Relaxed point defects in HfPdO4 (P2/c)

Each is one defect in a periodic cell, named by the atoms that it adds and removes. Nearby atoms may have rearranged, and its site needn't be the most stable one. Unless it was free, the lattice is the bulk crystal's, which may come from another functional.

One O vacancy (Hf16O63Pd16), relaxed in r2SCAN:
95
Lattice="0.1455 -5.6576 10.4956 9.4029 -11.3151 10.7164 -0.1455 16.9727 -10.4956" pbc="T T T"
Pd 2.226 13.339 -6.503
O 1.008 11.97 -5.662
O 3.471 10.669 -4.718
Hf -0.047 6.577 -3.94
Pd 2.267 9.295 -3.879
O 1.05 10.691 -3.079
O 1.207 7.901 -2.93
O 3.311 9.105 -2.173
O 3.507 6.309 -2.083
Hf 0.017 10.357 -1.396
Hf -0.002 4.724 -1.311
Pd 2.287 7.675 -1.248
Pd 6.927 7.68 -1.153
O 1.087 6.292 -0.412
O 1.196 3.376 -0.297
O 5.731 6.304 -0.315
O 1.246 9.092 -0.311
O 3.35 7.872 0.441
O 3.285 2.139 0.483
O 3.583 5.028 0.524
O 8.143 4.975 0.598
Hf 4.642 0.901 1.41
Pd 2.27 3.568 1.425
Hf 4.643 6.568 1.411
Pd 6.932 3.605 1.478
O 1.129 -0.606 2.192
O 1.082 4.982 2.226
O 5.752 5.008 2.315
O 1.286 7.884 2.311
O 5.904 2.223 2.426
O 3.404 -2.222 3.052
O 3.582 0.633 3.139
O 3.368 3.426 3.055
O 8.022 3.457 3.157
O 3.571 6.303 3.15
O 8.199 0.648 3.279
Hf 0.071 -0.915 3.954
Hf 4.684 -0.907 4.042
Pd 2.367 2.022 3.958
Hf 0.057 4.743 3.973
Hf 4.663 4.736 4.034
Pd 6.991 2.033 4.1
O 1.135 0.638 4.814
O 1.344 -2.217 4.933
O 5.777 0.659 4.933
O 1.342 3.435 4.924
O 5.981 -2.209 5.024
O 5.96 3.455 5.029
O 3.444 -3.434 5.68
O 8.077 -3.427 5.79
O 3.623 -0.65 5.782
O 3.47 2.245 5.758
O 8.067 2.24 5.774
O 8.231 -0.625 5.912
Pd 2.412 -2.021 6.624
Hf 4.718 -4.745 6.664
Pd 7.028 -2.022 6.726
Hf 4.724 0.908 6.682
Hf 9.332 0.958 6.776
O 1.201 -0.641 7.448
O 5.822 -6.305 7.554
O 1.371 -3.431 7.556
O 5.826 -0.651 7.568
O 5.998 -3.445 7.655
O 6.002 2.226 7.661
O 3.454 -2.216 8.332
O 8.108 -7.875 8.399
O 3.664 -5.009 8.408
O 8.082 -2.225 8.42
O 8.29 -5.015 8.511
O 8.298 0.64 8.521
Hf 4.759 -6.581 9.285
Pd 2.421 -3.651 9.253
Pd 7.061 -3.656 9.349
Hf 4.749 -0.921 9.306
O 1.226 -5.041 10.073
O 5.866 -5.032 10.181
O 6.033 -7.89 10.291
O 5.992 -2.272 10.298
O 8.13 -9.112 11.038
O 3.7 -6.326 11.024
O 8.115 -3.473 11.05
O 8.321 -6.314 11.13
Hf 9.296 -10.549 11.936
Pd 2.474 -7.679 11.866
Pd 7.118 -7.69 11.974
Hf 9.416 -4.769 12.043
O 5.908 -6.313 12.808
O 6.087 -9.104 12.91
O 8.241 -7.918 13.641
O 8.396 -10.631 13.75
Pd 7.157 -9.291 14.594
O 5.921 -10.661 15.419
O 8.383 -11.955 16.378
Pd 7.174 -13.328 17.214
